Relaxed structures: ScAgGe

In ScAgGe, one Ge atom in 12 was replaced by Al or Ga. All runs used one cell of 36 atoms, in which the atoms and the lattice relaxed.

ScAgGe (P-6m2), relaxed in PBEsol:
{"group": "P-6m2", "cell": {"a": 4.323, "c": 6.718}, "sites": [["Ag", "2h", "1/3", "2/3", 0.2102], ["Ge", "2i", "2/3", "1/3", 0.2895], ["Sc", "1a", 0, 0, 0], ["Sc", "1b", 0, 0, 0.5]]}

ScAgGe (P-6m2), relaxed in HSE06:
{"group": "P-6m2", "cell": {"a": 4.352, "c": 6.872}, "sites": [["Ag", "2h", "1/3", "2/3", 0.2066], ["Ge", "2i", "2/3", "1/3", 0.298], ["Sc", "1a", 0, 0, 0], ["Sc", "1b", 0, 0, 0.5]]}

ScAgGe (P-6m2), relaxed in HSE12s:
{"group": "P-6m2", "cell": {"a": 4.356, "c": 6.882}, "sites": [["Ag", "2h", "1/3", "2/3", 0.2067], ["Ge", "2i", "2/3", "1/3", 0.2982], ["Sc", "1a", 0, 0, 0], ["Sc", "1b", 0, 0, 0.5]]}

Al substituting for Ge in ScAgGe (P-6m2), 1 in 12, relaxed in r2SCAN:
{"group": "P31m", "cell": {"a": 7.52, "c": 13.799}, "sites": [["Ag", "3c", 0, 0.6666, 0.6025], ["Ag", "3c", 0, 0.6669, 0.8982], ["Ag", "3c", 0, 0.6677, 0.3976], ["Ag", "3c", 0, 0.6688, 0.1045], ["Al", "1a", 0, 0, 0.1418], ["Ge", "1a", 0, 0, 0.3429], ["Ge", "1a", 0, 0, 0.6496], ["Ge", "1a", 0, 0, 0.8516], ["Ge", "2b", "1/3", "2/3", 0.1476], ["Ge", "2b", "1/3", "2/3", 0.3504], ["Ge", "2b", "1/3", "2/3", 0.65], ["Ge", "2b", "1/3", "2/3", 0.8522], ["Sc", "3c", 0, 0.3329, 0.4994], ["Sc", "3c", 0, 0.3334, 0.7505], ["Sc", "3c", 0, 0.3337, 0.002], ["Sc", "3c", 0, 0.3356, 0.25]]}

Al substituting for Ge in ScAgGe (P-6m2), 1 in 12, relaxed in PBEsol:
{"group": "P31m", "cell": {"a": 7.489, "c": 13.46}, "sites": [["Ag", "3c", 0, 0.667, 0.605], ["Ag", "3c", 0, 0.6671, 0.8955], ["Ag", "3c", 0, 0.668, 0.3953], ["Ag", "3c", 0, 0.6683, 0.1067], ["Al", "1a", 0, 0, 0.1382], ["Ge", "1a", 0, 0, 0.3458], ["Ge", "1a", 0, 0, 0.6466], ["Ge", "1a", 0, 0, 0.8563], ["Ge", "2b", "1/3", "2/3", 0.1436], ["Ge", "2b", "1/3", "2/3", 0.3543], ["Ge", "2b", "1/3", "2/3", 0.6459], ["Ge", "2b", "1/3", "2/3", 0.8565], ["Sc", "3c", 0, 0.3334, 0.4997], ["Sc", "3c", 0, 0.3337, 0.7504], ["Sc", "3c", 0, 0.3344, 0.0013], ["Sc", "3c", 0, 0.3363, 0.2501]]}

Al substituting for Ge in ScAgGe (P-6m2), 1 in 12, relaxed in HSE06:
{"group": "P31m", "cell": {"a": 7.536, "c": 13.778}, "sites": [["Ag", "3c", 0, 0.6666, 0.6033], ["Ag", "3c", 0, 0.6668, 0.8974], ["Ag", "3c", 0, 0.6675, 0.397], ["Ag", "3c", 0, 0.668, 0.1051], ["Al", "1a", 0, 0, 0.141], ["Ge", "1a", 0, 0, 0.3431], ["Ge", "1a", 0, 0, 0.6504], ["Ge", "1a", 0, 0, 0.8517], ["Ge", "2b", "1/3", "2/3", 0.1481], ["Ge", "2b", "1/3", "2/3", 0.3499], ["Ge", "2b", "1/3", "2/3", 0.6502], ["Ge", "2b", "1/3", "2/3", 0.8518], ["Sc", "3c", 0, 0.3328, 0.4996], ["Sc", "3c", 0, 0.3333, 0.7505], ["Sc", "3c", 0, 0.3335, 0.0018], ["Sc", "3c", 0, 0.335, 0.25]]}

Al substituting for Ge in ScAgGe (P-6m2), 1 in 12, relaxed in HSE12s:
{"group": "P31m", "cell": {"a": 7.545, "c": 13.791}, "sites": [["Ag", "3c", 0, 0.6666, 0.6033], ["Ag", "3c", 0, 0.6669, 0.8973], ["Ag", "3c", 0, 0.6676, 0.3969], ["Ag", "3c", 0, 0.6681, 0.1053], ["Al", "1a", 0, 0, 0.1409], ["Ge", "1a", 0, 0, 0.3428], ["Ge", "1a", 0, 0, 0.6502], ["Ge", "1a", 0, 0, 0.8516], ["Ge", "2b", "1/3", "2/3", 0.1479], ["Ge", "2b", "1/3", "2/3", 0.3499], ["Ge", "2b", "1/3", "2/3", 0.6503], ["Ge", "2b", "1/3", "2/3", 0.8521], ["Sc", "3c", 0, 0.3328, 0.4996], ["Sc", "3c", 0, 0.3334, 0.7505], ["Sc", "3c", 0, 0.3336, 0.0019], ["Sc", "3c", 0, 0.3353, 0.2499]]}

Ga substituting for Ge in ScAgGe (P-6m2), 1 in 12, relaxed in r2SCAN:
{"group": "P31m", "cell": {"a": 7.512, "c": 13.816}, "sites": [["Ag", "3c", 0, 0.6661, 0.8982], ["Ag", "3c", 0, 0.6665, 0.6022], ["Ag", "3c", 0, 0.6667, 0.1038], ["Ag", "3c", 0, 0.6668, 0.3975], ["Ga", "1a", 0, 0, 0.1449], ["Ge", "1a", 0, 0, 0.3463], ["Ge", "1a", 0, 0, 0.6498], ["Ge", "1a", 0, 0, 0.8515], ["Ge", "2b", "1/3", "2/3", 0.1485], ["Ge", "2b", "1/3", "2/3", 0.3495], ["Ge", "2b", "1/3", "2/3", 0.6498], ["Ge", "2b", "1/3", "2/3", 0.8515], ["Sc", "3c", 0, 0.3316, 0.0023], ["Sc", "3c", 0, 0.3322, 0.2494], ["Sc", "3c", 0, 0.3327, 0.4993], ["Sc", "3c", 0, 0.3334, 0.7503]]}

Ga substituting for Ge in ScAgGe (P-6m2), 1 in 12, relaxed in PBEsol:
{"group": "P31m", "cell": {"a": 7.48, "c": 13.479}, "sites": [["Ag", "3c", 0, 0.6665, 0.8957], ["Ag", "3c", 0, 0.6667, 0.106], ["Ag", "3c", 0, 0.6667, 0.6047], ["Ag", "3c", 0, 0.667, 0.3953], ["Ga", "1a", 0, 0, 0.1419], ["Ge", "1a", 0, 0, 0.3493], ["Ge", "1a", 0, 0, 0.6462], ["Ge", "1a", 0, 0, 0.8556], ["Ge", "2b", "1/3", "2/3", 0.1444], ["Ge", "2b", "1/3", "2/3", 0.3532], ["Ge", "2b", "1/3", "2/3", 0.6459], ["Ge", "2b", "1/3", "2/3", 0.8558], ["Sc", "3c", 0, 0.3324, 0.0017], ["Sc", "3c", 0, 0.3329, 0.2495], ["Sc", "3c", 0, 0.333, 0.4995], ["Sc", "3c", 0, 0.3336, 0.7503]]}

Ga substituting for Ge in ScAgGe (P-6m2), 1 in 12, relaxed in HSE06:
{"group": "P31m", "cell": {"a": 7.53, "c": 13.792}, "sites": [["Ag", "3c", 0, 0.666, 0.1045], ["Ag", "3c", 0, 0.6661, 0.8973], ["Ag", "3c", 0, 0.6663, 0.6031], ["Ag", "3c", 0, 0.6666, 0.397], ["Ga", "1a", 0, 0, 0.1442], ["Ge", "1a", 0, 0, 0.3463], ["Ge", "1a", 0, 0, 0.65], ["Ge", "1a", 0, 0, 0.8512], ["Ge", "2b", "1/3", "2/3", 0.1487], ["Ge", "2b", "1/3", "2/3", 0.349], ["Ge", "2b", "1/3", "2/3", 0.6502], ["Ge", "2b", "1/3", "2/3", 0.8514], ["Sc", "3c", 0, 0.3316, 0.002], ["Sc", "3c", 0, 0.3321, 0.2495], ["Sc", "3c", 0, 0.3324, 0.4995], ["Sc", "3c", 0, 0.3333, 0.7503]]}

Ga substituting for Ge in ScAgGe (P-6m2), 1 in 12, relaxed in HSE12s:
{"group": "P31m", "cell": {"a": 7.539, "c": 13.81}, "sites": [["Ag", "3c", 0, 0.6661, 0.1046], ["Ag", "3c", 0, 0.6661, 0.8973], ["Ag", "3c", 0, 0.6663, 0.6031], ["Ag", "3c", 0, 0.6666, 0.3969], ["Ga", "1a", 0, 0, 0.144], ["Ge", "1a", 0, 0, 0.3461], ["Ge", "1a", 0, 0, 0.65], ["Ge", "1a", 0, 0, 0.8513], ["Ge", "2b", "1/3", "2/3", 0.1486], ["Ge", "2b", "1/3", "2/3", 0.3489], ["Ge", "2b", "1/3", "2/3", 0.6503], ["Ge", "2b", "1/3", "2/3", 0.8514], ["Sc", "3c", 0, 0.3318, 0.002], ["Sc", "3c", 0, 0.3324, 0.2495], ["Sc", "3c", 0, 0.3325, 0.4995], ["Sc", "3c", 0, 0.3333, 0.7504]]}
